Relaxed structures from a DFT study of a Si dangling bond (backed by three Si) near the interface of Al2O3 on Si(001)

They can include metastable forms and reference structures, such as a clean host or a free molecule. Learned potentials proposed many of the starting structures, and made any amorphous part.

A reaction's end (Al54H5O93Si104, charge +1), relaxed in r2SCAN:
256
Lattice="10.8885 0 0 0 10.8885 0 0.0498 0.3116 31.9149" pbc="T T T"
O 1.407 4.238 0.055
O 4.002 7.107 0.112
Si 8.352 2.602 0.537
Si 0.202 5.301 0.524
Si 5.044 5.913 0.514
Si 5.917 10.504 0.519
Si 10.69 0.487 0.66
Si 2.531 3.188 0.682
Si 2.999 8.263 0.709
Si 7.587 8.879 1.092
Si 6.847 1.378 1.844
Si 1.356 6.962 1.807
Si 9.541 4.172 1.882
Si 6.77 6.893 1.879
Si 9.558 9.725 1.925
Si 1.415 1.562 1.969
Si 4.074 4.335 1.979
Si 4.253 9.694 2.004
Si 5.491 2.855 3.164
Si 8.206 5.571 3.209
Si 0.043 8.301 3.212
Si 2.81 0.17 3.256
Si 10.878 2.868 3.327
Si 2.686 5.663 3.308
Si 8.167 0.152 3.358
Si 5.523 8.311 3.378
Si 4.139 1.547 4.612
Si 6.837 4.21 4.572
Si 9.545 6.963 4.59
Si 1.411 9.678 4.579
Si 9.564 1.507 4.692
Si 1.368 4.254 4.652
Si 4.093 6.95 4.672
Si 6.867 9.655 4.734
Si 0.057 0.126 5.981
Si 5.471 0.17 6.008
Si 2.755 2.883 5.978
Si 8.18 2.883 5.996
Si 0.012 5.615 5.99
Si 5.481 5.567 5.963
Si 2.75 8.34 5.993
Si 8.232 8.289 6.034
Si 1.401 1.505 7.344
Si 4.118 4.232 7.336
Si 6.839 1.52 7.374
Si 9.55 4.243 7.352
Si 6.833 6.925 7.352
Si 1.394 6.966 7.351
Si 4.104 9.687 7.361
Si 9.595 9.672 7.359
Si 2.742 0.143 8.72
Si 8.224 0.146 8.708
Si 0.023 2.862 8.7
Si 5.467 2.889 8.709
Si 2.767 5.593 8.695
Si 8.197 5.588 8.724
Si 0.05 8.326 8.721
Si 5.474 8.308 8.703
Si 4.111 1.512 10.045
Si 1.393 4.231 10.042
Si 9.562 1.505 10.1
Si 6.839 4.228 10.081
Si 4.126 6.94 10.08
Si 9.559 6.98 10.06
Si 1.386 9.675 10.106
Si 6.858 9.665 10.054
Si 5.511 0.177 11.374
Si 2.735 2.846 11.394
Si 0.034 5.612 11.38
Si 2.751 8.291 11.432
Si 8.204 8.316 11.448
Si 0.019 0.136 11.486
Si 8.167 2.854 11.452
Si 5.527 5.61 11.453
Si 4.152 4.173 12.701
Si 9.53 4.288 12.719
Si 4.173 9.684 12.681
Si 1.395 1.516 12.818
Si 6.821 1.478 12.848
Si 1.371 6.929 12.793
Si 6.896 6.962 12.865
Si 9.512 9.676 12.863
Si 2.812 5.513 14.015
Si 10.834 2.937 14.065
Si 5.519 8.418 14.109
Si 2.843 10.985 14.069
Si 5.438 2.856 14.174
Si 8.262 5.566 14.24
Si 10.866 8.269 14.18
Si 8.141 0.14 14.287
Si 4.137 6.968 15.264
Si 1.434 4.185 15.372
Si 1.423 9.669 15.379
Si 9.489 1.654 15.528
Si 6.813 4.189 15.544
Si 4.091 1.463 15.565
Si 9.588 6.933 15.698
Si 6.756 9.673 15.726
Si 0.447 0.6 16.425
Si 2.152 2.275 16.575
Si 2.662 8.133 16.623
Si 5.67 5.897 16.652
Si 0.511 5.797 16.769
Si 7.943 2.723 17.046
Si 7.96 8.089 17.037
Si 5.583 0.422 17.1
O 1.565 7.01 17.172
O 6.839 6.891 17.299
O 6.957 1.376 17.51
H 4.869 5.359 17.768
O 3.598 8.717 17.79
H 0.132 0.312 17.853
O 2.203 2.346 18.237
O 0.427 5.024 18.211
O 8.508 8.747 18.401
O 8.277 3.346 18.473
O 5.189 0.363 18.736
Al 1.08 3.619 19.248
Al 1.618 0.844 19.285
O 1.513 10.02 19.268
Al 7.024 0.883 19.409
Al 3.744 8.266 19.449
O 8.786 0.609 19.596
O 2.526 4.669 19.569
O 5.447 7.623 19.581
O 0.351 2.048 19.681
Al 1.182 6.042 19.746
O 5.45 4.69 19.818
O 7.936 5.619 19.848
Al 8.652 9.639 19.932
Al 6.274 6.163 20.008
O 2.265 7.469 19.999
Al 7.621 3.782 20.14
O 10.707 7.199 20.084
O 6.584 2.288 20.318
Al 0.87 8.774 20.343
O 6.912 10.169 20.329
Al 4.442 11.083 20.422
O 2.899 1.04 20.508
Al 9.833 1.605 20.621
Al 3.926 4.421 20.558
O 0.32 4.668 20.587
Al 9.133 6.637 20.689
O 4.292 9.388 20.709
O 10.184 9.626 20.795
Al 6.036 8.701 20.972
O 8.093 8.111 21.079
O 9.075 3.139 21.154
O 4.147 3.033 21.619
O 6.118 6.624 21.765
O 5.225 0.728 21.932
O 10.615 0.931 22.04
O 6.937 4.056 22.048
O 3.421 5.489 21.991
Al 2.836 1.894 22.058
Al 5.859 2.497 22.06
Al 10.441 4.441 22.137
O 1.393 9.205 22.1
O 9.095 5.697 22.221
O 1.551 3.1 22.394
Al 10.661 10.033 22.505
Al 4.666 6.464 22.733
O 6.233 9.131 22.739
O 7.373 1.668 22.907
Al 8.223 8.445 22.878
Al 6.68 10.927 22.901
Al 8.336 3.116 22.962
Al 2.187 4.643 22.968
O 0.731 5.6 23.055
Al 7.237 5.576 23.081
O 10.011 8.305 23.171
O 8.367 10.217 23.247
O 2.188 0.871 23.321
O 3.998 7.959 23.253
O 10.082 3.173 23.437
Al 2.442 8.759 23.395
Al 0.443 1.814 23.493
Al 10.919 6.991 23.935
O 7.674 7.145 23.945
O 5.298 2.735 23.963
O 5.503 5.576 23.973
O 10.776 10.809 24.242
O 7.965 4.35 24.299
Al 4.998 9.171 24.267
O 2.999 4.158 24.444
O 5.747 10.821 24.497
O 1.482 7.831 24.565
Al 4.771 4.214 24.699
O 3.21 9.737 24.73
Al 9.157 10.475 24.826
Al 2.15 0.429 25.068
Al 5.086 1.418 25.074
O 1.047 2.052 25.288
O 10.274 6.166 25.356
Al 8.887 5.07 25.575
Al 7.416 7.677 25.624
O 5.731 8.291 25.641
O 3.454 1.561 25.67
O 8.577 9.037 25.696
Al 2.34 3.135 25.832
O 8.572 0.595 26.184
Al 2.033 8.45 26.174
O 7.737 6.104 26.434
O 1.454 10.225 26.431
O 4.53 4.349 26.481
O 5.877 1.999 26.562
O 1.863 4.878 26.624
O 3.494 7.437 26.743
O 9.884 4.238 26.805
Al 0.289 5.763 26.915
Al 3.431 5.707 27.047
Al 7.366 1.365 27.165
O 0.833 7.532 27.183
Al 8.247 9.756 27.347
Al 5.207 8.116 27.407
O 2.787 2.865 27.706
Al 4.75 2.865 27.675
O 7.262 8.3 27.686
Al 0.418 10.878 27.713
Al 9.674 2.988 27.971
O 9.956 9.735 27.951
O 7.967 2.654 28.156
Al 7.628 6.597 28.154
O 7.073 10.891 28.221
O 10.626 1.536 28.311
O 5.672 6.545 28.254
O 4.694 9.421 28.384
O 9.451 6.899 28.517
Al 10.662 8.143 28.469
O 0.513 5.246 28.691
O 4.456 1.351 28.807
Al 1.918 4.209 28.754
O 3.339 5.28 28.828
Al 2.722 1.543 28.939
O 1.795 10.951 28.929
O 5.619 3.776 28.957
Al 5.474 10.749 29.108
O 7.966 5.239 29.291
Al 5.016 5.4 29.399
Al 7.306 3.642 29.513
Al 9.818 5.419 29.605
O 9.891 3.518 29.671
O 1.654 2.724 29.842
O 0.52 8.594 29.917
Al 10.873 2.099 30.132
Al 1.384 9.956 30.362
H 7.984 8.897 30.533
H 8.625 8.536 30.694
O 5.769 10.856 30.841
O 0.385 0.461 31.021
O 5.514 5.575 31.029
O 7.517 3.174 31.149
O 10.253 6.027 31.175
H 3.391 2.869 31.52
O 2.597 9.637 31.503
O 9.767 2.009 31.89

A reaction's end (Al54H5O93Si104, charge +1), relaxed in r2SCAN:
256
Lattice="10.8885 0 0 0 10.8885 0 0.0498 0.3116 31.9149" pbc="T T T"
O 1.428 4.236 0.059
O 4.051 7.104 0.094
Si 5.13 5.941 0.533
Si 6.015 10.433 0.505
Si 8.387 2.601 0.552
Si 0.244 5.295 0.587
Si 10.717 0.461 0.678
Si 2.559 3.188 0.692
Si 3.071 8.27 0.719
Si 7.749 8.769 0.661
Si 6.884 1.347 1.832
Si 1.406 6.978 1.813
Si 9.574 4.159 1.914
Si 6.824 6.973 1.854
Si 9.524 9.706 1.875
Si 1.445 1.553 1.97
Si 4.124 4.34 1.957
Si 4.334 9.68 2.019
Si 5.529 2.845 3.147
Si 2.857 0.157 3.243
Si 8.215 5.592 3.184
Si 0.052 8.322 3.18
Si 8.226 0.144 3.341
Si 0.027 2.853 3.345
Si 2.733 5.66 3.303
Si 5.564 8.271 3.389
Si 4.171 1.545 4.6
Si 6.863 4.216 4.554
Si 1.405 4.256 4.647
Si 9.575 6.965 4.57
Si 1.433 9.677 4.561
Si 9.579 1.498 4.693
Si 4.123 6.956 4.678
Si 6.904 9.652 4.71
Si 0.085 0.125 5.975
Si 5.506 0.164 5.99
Si 2.788 2.881 5.971
Si 8.205 2.89 5.986
Si 0.038 5.618 5.976
Si 5.503 5.561 5.959
Si 2.763 8.336 5.985
Si 8.263 8.29 6.021
Si 1.428 1.503 7.336
Si 4.146 4.228 7.335
Si 9.574 4.248 7.342
Si 6.861 6.925 7.34
Si 1.413 6.968 7.348
Si 4.128 9.686 7.344
Si 6.862 1.522 7.361
Si 9.623 9.669 7.353
Si 2.769 0.142 8.712
Si 8.248 0.146 8.696
Si 0.046 2.864 8.689
Si 5.49 2.883 8.706
Si 2.789 5.592 8.688
Si 8.222 5.59 8.717
Si 0.07 8.324 8.72
Si 5.496 8.307 8.689
Si 4.133 1.51 10.043
Si 1.413 4.231 10.036
Si 6.878 9.667 10.043
Si 9.584 1.506 10.091
Si 6.862 4.228 10.072
Si 4.147 6.941 10.071
Si 9.579 6.98 10.058
Si 1.409 9.677 10.098
Si 5.532 0.175 11.37
Si 2.753 2.846 11.39
Si 8.188 2.854 11.445
Si 0.053 5.611 11.377
Si 5.546 5.609 11.444
Si 2.772 8.291 11.427
Si 8.22 8.318 11.443
Si 0.039 0.137 11.479
Si 4.17 4.175 12.697
Si 9.547 4.288 12.716
Si 4.191 9.684 12.678
Si 1.411 1.517 12.814
Si 6.84 1.479 12.843
Si 1.388 6.931 12.789
Si 6.911 6.962 12.859
Si 9.529 9.678 12.857
Si 2.829 5.516 14.012
Si 10.848 2.937 14.064
Si 5.533 8.415 14.107
Si 2.859 10.985 14.065
Si 5.456 2.857 14.17
Si 8.277 5.567 14.235
Si 10.88 8.27 14.175
Si 8.158 0.141 14.285
Si 4.152 6.969 15.268
Si 1.448 4.19 15.367
Si 1.439 9.668 15.375
Si 9.502 1.655 15.532
Si 6.828 4.192 15.543
Si 4.104 1.467 15.561
Si 9.598 6.936 15.696
Si 6.77 9.671 15.723
Si 0.468 0.604 16.417
Si 2.164 2.282 16.568
Si 2.671 8.132 16.623
Si 5.684 5.897 16.654
Si 0.521 5.8 16.763
Si 7.952 2.724 17.047
Si 7.967 8.088 17.04
Si 5.591 0.419 17.091
O 1.575 7.01 17.182
O 6.845 6.892 17.32
O 6.96 1.378 17.515
H 4.883 5.354 17.77
O 3.596 8.718 17.802
H 0.165 0.327 17.853
O 2.189 2.349 18.236
O 0.431 5.027 18.21
O 8.505 8.743 18.414
O 8.274 3.337 18.487
O 5.196 0.363 18.736
Al 1.073 3.611 19.239
Al 1.608 0.837 19.268
O 1.505 10.01 19.282
Al 7.016 0.887 19.401
Al 3.725 8.265 19.457
O 8.778 0.61 19.601
O 2.514 4.661 19.585
O 5.428 7.613 19.608
O 0.35 2.04 19.703
Al 1.167 6.034 19.742
O 5.45 4.678 19.836
O 7.929 5.611 19.866
Al 8.643 9.642 19.933
Al 6.268 6.157 20.014
O 2.251 7.46 20.013
Al 7.608 3.776 20.141
O 10.693 7.194 20.099
O 6.577 2.281 20.333
Al 0.854 8.766 20.345
O 6.905 10.175 20.343
Al 4.439 11.084 20.412
O 2.892 1.035 20.497
Al 9.823 1.601 20.627
Al 3.918 4.41 20.56
O 0.298 4.657 20.578
Al 9.118 6.64 20.699
O 4.282 9.391 20.713
O 10.17 9.626 20.805
Al 6.025 8.711 20.968
O 8.072 8.11 21.09
O 9.064 3.137 21.171
O 4.131 3.024 21.628
O 6.121 6.602 21.783
O 5.207 0.722 21.941
O 3.417 5.474 22.003
O 10.576 0.928 22.067
Al 2.826 1.872 22.052
Al 5.844 2.489 22.066
O 6.925 4.048 22.068
Al 10.416 4.428 22.123
O 1.373 9.191 22.106
O 9.085 5.703 22.244
O 1.537 3.079 22.405
Al 10.649 10.026 22.513
Al 4.658 6.456 22.733
O 6.218 9.12 22.748
O 7.352 1.661 22.93
Al 8.192 8.445 22.887
Al 6.659 10.921 22.915
Al 8.315 3.109 22.976
Al 2.178 4.623 22.967
O 0.725 5.583 23.029
Al 7.217 5.576 23.088
O 9.982 8.301 23.169
O 2.169 0.855 23.319
O 3.985 7.95 23.258
O 8.338 10.209 23.293
Al 2.419 8.73 23.39
Al 0.433 1.828 23.486
O 10.061 3.183 23.453
Al 10.887 6.967 23.885
O 5.267 2.727 23.974
O 5.484 5.582 23.991
O 7.659 7.146 23.977
O 7.92 4.344 24.325
Al 4.974 9.157 24.271
O 10.782 10.773 24.261
O 2.975 4.15 24.465
O 1.45 7.793 24.548
O 5.708 10.807 24.506
Al 4.754 4.212 24.702
O 3.159 9.698 24.75
Al 9.156 10.472 24.854
Al 2.097 0.4 25.061
Al 5.056 1.408 25.083
O 1.02 2.04 25.291
O 10.259 6.117 25.302
Al 8.87 5.048 25.575
Al 7.413 7.697 25.647
O 3.42 1.525 25.667
O 5.71 8.281 25.66
O 8.576 9.042 25.749
Al 2.338 3.087 25.831
Al 1.98 8.45 26.143
O 8.567 0.608 26.202
O 4.542 4.378 26.486
O 7.819 6.151 26.503
O 1.414 10.203 26.454
O 5.861 2.011 26.559
O 1.861 4.867 26.654
O 9.886 4.208 26.783
Al 0.293 5.713 26.818
O 3.43 7.45 26.758
Al 3.437 5.714 27.057
O 0.711 7.504 27.122
Al 7.348 1.377 27.171
Al 5.132 8.156 27.405
Al 8.239 9.771 27.394
O 2.795 2.891 27.689
Al 4.756 2.893 27.684
O 7.235 8.31 27.728
Al 0.43 10.906 27.751
Al 9.654 2.979 27.981
O 9.962 9.754 27.992
O 7.941 2.675 28.165
Al 7.456 6.603 28.183
O 7.058 10.905 28.229
O 10.601 1.537 28.335
O 5.589 6.554 28.252
O 4.663 9.471 28.373
Al 10.754 8.211 28.479
O 0.411 5.337 28.639
Al 1.848 4.259 28.713
O 4.466 1.403 28.812
O 3.282 5.309 28.838
O 1.833 11.013 28.924
Al 2.734 1.612 28.958
O 5.609 3.835 28.959
O 9.348 7.215 29.017
Al 5.457 10.779 29.135
O 8.029 5.252 29.207
Al 4.94 5.42 29.449
Al 7.288 3.676 29.526
O 9.905 3.52 29.672
Al 9.831 5.346 29.707
O 1.618 2.788 29.801
H 9.134 7.61 29.887
O 0.72 8.616 29.854
Al 10.869 2.095 30.178
Al 1.494 10.007 30.377
O 5.723 10.911 30.847
O 0.446 0.466 31.025
O 5.582 5.615 31.013
O 7.58 3.255 31.152
O 10.282 6.015 31.223
H 8.202 8.703 31.171
H 3.381 2.866 31.494
O 2.69 9.665 31.515
O 9.8 1.999 31.861

A reaction's end (Al54H5O93Si104, charge +1), relaxed in r2SCAN:
256
Lattice="10.8885 0 0 0 10.8885 0 0.0498 0.3116 31.9149" pbc="T T T"
O 1.408 4.238 0.057
O 4.003 7.107 0.113
Si 8.354 2.6 0.537
Si 0.202 5.3 0.524
Si 5.044 5.912 0.515
Si 5.917 10.501 0.521
Si 10.691 0.485 0.66
Si 2.531 3.187 0.683
Si 2.999 8.263 0.71
Si 7.585 8.876 1.094
Si 6.847 1.376 1.844
Si 1.356 6.961 1.807
Si 9.541 4.171 1.883
Si 6.768 6.89 1.882
Si 9.557 9.723 1.924
Si 1.415 1.559 1.969
Si 4.074 4.334 1.98
Si 4.253 9.692 2.006
Si 5.491 2.854 3.164
Si 8.206 5.569 3.211
Si 0.042 8.3 3.212
Si 2.809 0.168 3.257
Si 10.878 2.866 3.327
Si 2.685 5.662 3.309
Si 8.167 0.15 3.358
Si 5.521 8.308 3.381
Si 4.138 1.546 4.612
Si 6.837 4.207 4.572
Si 9.544 6.961 4.591
Si 1.41 9.676 4.58
Si 9.563 1.505 4.692
Si 1.367 4.252 4.652
Si 4.091 6.948 4.673
Si 6.867 9.653 4.735
Si 0.056 0.124 5.981
Si 5.471 0.169 6.009
Si 2.754 2.881 5.978
Si 8.179 2.88 5.997
Si 0.011 5.613 5.99
Si 5.48 5.564 5.963
Si 2.749 8.338 5.994
Si 8.232 8.287 6.034
Si 1.4 1.503 7.344
Si 4.117 4.23 7.337
Si 6.838 1.518 7.374
Si 9.55 4.241 7.352
Si 6.833 6.923 7.352
Si 1.393 6.964 7.352
Si 4.104 9.685 7.361
Si 9.595 9.67 7.36
Si 2.741 0.141 8.72
Si 8.224 0.144 8.708
Si 0.023 2.861 8.7
Si 5.466 2.887 8.71
Si 2.767 5.591 8.696
Si 8.197 5.586 8.724
Si 0.049 8.324 8.722
Si 5.474 8.306 8.703
Si 4.111 1.51 10.046
Si 1.393 4.229 10.043
Si 9.562 1.504 10.101
Si 6.839 4.226 10.081
Si 4.126 6.938 10.08
Si 9.559 6.978 10.06
Si 1.386 9.674 10.106
Si 6.858 9.664 10.054
Si 5.512 0.175 11.375
Si 2.735 2.845 11.395
Si 0.034 5.61 11.381
Si 2.752 8.29 11.433
Si 8.204 8.315 11.449
Si 0.02 0.135 11.487
Si 8.168 2.853 11.452
Si 5.527 5.609 11.453
Si 4.153 4.171 12.701
Si 9.531 4.287 12.72
Si 4.174 9.682 12.682
Si 1.396 1.514 12.818
Si 6.822 1.476 12.848
Si 1.371 6.928 12.794
Si 6.896 6.96 12.865
Si 9.513 9.675 12.864
Si 2.813 5.512 14.016
Si 10.835 2.936 14.066
Si 5.52 8.417 14.11
Si 2.845 10.984 14.07
Si 5.439 2.855 14.174
Si 8.264 5.565 14.24
Si 10.867 8.268 14.18
Si 8.142 0.139 14.287
Si 4.139 6.967 15.265
Si 1.436 4.184 15.373
Si 1.425 9.669 15.379
Si 9.491 1.652 15.528
Si 6.815 4.188 15.544
Si 4.093 1.462 15.565
Si 9.589 6.932 15.698
Si 6.758 9.672 15.727
Si 0.449 0.599 16.426
Si 2.154 2.275 16.576
Si 2.664 8.133 16.624
Si 5.672 5.896 16.652
Si 0.513 5.797 16.769
Si 7.946 2.722 17.046
Si 7.962 8.088 17.038
Si 5.586 0.421 17.1
O 1.566 7.011 17.172
O 6.841 6.89 17.299
O 6.959 1.375 17.511
H 4.87 5.356 17.767
O 3.6 8.717 17.791
H 0.134 0.312 17.853
O 2.205 2.346 18.237
O 0.43 5.024 18.211
O 8.511 8.745 18.401
O 8.281 3.345 18.474
O 5.191 0.363 18.736
Al 1.081 3.618 19.248
Al 1.621 0.843 19.286
O 1.514 10.019 19.268
Al 7.026 0.882 19.409
Al 3.746 8.265 19.45
O 8.788 0.608 19.596
O 2.525 4.667 19.572
O 5.449 7.621 19.582
O 0.353 2.046 19.683
Al 1.183 6.041 19.747
O 5.45 4.689 19.819
O 7.938 5.617 19.849
Al 8.655 9.637 19.933
Al 6.275 6.161 20.009
O 2.266 7.467 19.999
Al 7.624 3.78 20.141
O 10.708 7.198 20.084
O 6.586 2.287 20.318
Al 0.872 8.773 20.344
O 6.913 10.167 20.328
Al 4.445 11.082 20.422
O 2.901 1.039 20.508
Al 9.835 1.602 20.623
Al 3.927 4.42 20.56
O 0.318 4.667 20.585
Al 9.134 6.636 20.69
O 4.294 9.387 20.709
O 10.187 9.626 20.796
Al 6.039 8.7 20.972
O 8.094 8.11 21.08
O 9.077 3.137 21.155
O 4.149 3.031 21.62
O 6.121 6.623 21.766
O 5.228 0.727 21.933
O 10.617 0.929 22.042
O 6.939 4.055 22.049
O 3.423 5.488 21.992
Al 2.838 1.893 22.058
Al 5.861 2.495 22.061
Al 10.442 4.44 22.138
O 1.395 9.203 22.101
O 9.096 5.695 22.223
O 1.552 3.099 22.394
Al 10.664 10.032 22.506
Al 4.668 6.463 22.734
O 6.236 9.13 22.74
O 7.375 1.666 22.909
Al 8.225 8.444 22.879
Al 6.682 10.925 22.904
Al 8.338 3.114 22.964
Al 2.189 4.641 22.969
O 0.733 5.598 23.054
Al 7.239 5.575 23.082
O 10.013 8.303 23.171
O 2.19 0.871 23.321
O 4 7.958 23.254
O 8.368 10.216 23.25
O 10.084 3.172 23.438
Al 2.444 8.758 23.396
Al 0.446 1.815 23.493
Al 10.921 6.99 23.935
O 7.676 7.144 23.946
O 5.299 2.733 23.964
O 5.505 5.575 23.974
O 10.779 10.804 24.243
O 7.966 4.349 24.301
Al 5 9.169 24.268
O 3.001 4.156 24.444
O 5.749 10.82 24.499
O 1.484 7.829 24.565
Al 4.773 4.212 24.7
O 3.211 9.735 24.732
Al 9.16 10.472 24.829
Al 2.15 0.428 25.069
Al 5.086 1.416 25.076
O 1.049 2.052 25.288
O 10.276 6.164 25.356
Al 8.889 5.069 25.576
Al 7.419 7.676 25.625
O 5.734 8.29 25.642
O 3.455 1.559 25.672
O 8.58 9.034 25.698
Al 2.341 3.133 25.833
O 8.573 0.592 26.187
Al 2.035 8.449 26.174
O 7.739 6.103 26.435
O 1.455 10.223 26.432
O 4.533 4.348 26.482
O 5.879 1.998 26.564
O 1.866 4.878 26.622
O 3.496 7.436 26.743
O 9.886 4.236 26.805
Al 0.291 5.761 26.915
Al 3.433 5.706 27.047
Al 7.367 1.364 27.166
O 0.835 7.53 27.182
Al 8.249 9.755 27.349
Al 5.208 8.115 27.408
O 2.789 2.865 27.707
Al 4.752 2.865 27.676
O 7.264 8.3 27.688
Al 0.42 10.876 27.714
Al 9.676 2.986 27.971
O 9.959 9.732 27.953
O 7.968 2.653 28.156
Al 7.63 6.596 28.154
O 7.074 10.89 28.223
O 10.628 1.534 28.312
O 5.675 6.545 28.255
O 4.695 9.42 28.385
O 9.454 6.898 28.518
Al 10.666 8.141 28.469
O 0.516 5.244 28.69
O 4.458 1.35 28.808
Al 1.92 4.208 28.757
O 3.341 5.279 28.828
Al 2.725 1.543 28.94
O 1.798 10.95 28.93
O 5.621 3.776 28.958
Al 5.475 10.748 29.109
O 7.968 5.239 29.291
Al 5.018 5.399 29.399
Al 7.308 3.642 29.513
Al 9.82 5.419 29.605
O 9.893 3.517 29.671
O 1.657 2.723 29.844
O 0.529 8.591 29.914
Al 10.874 2.097 30.132
Al 1.387 9.955 30.362
H 7.958 8.889 30.533
H 8.604 8.543 30.702
O 5.767 10.852 30.843
O 0.386 0.459 31.021
O 5.515 5.575 31.03
O 7.518 3.173 31.149
O 10.255 6.026 31.174
H 3.391 2.87 31.52
O 2.599 9.639 31.506
O 9.768 2.008 31.89
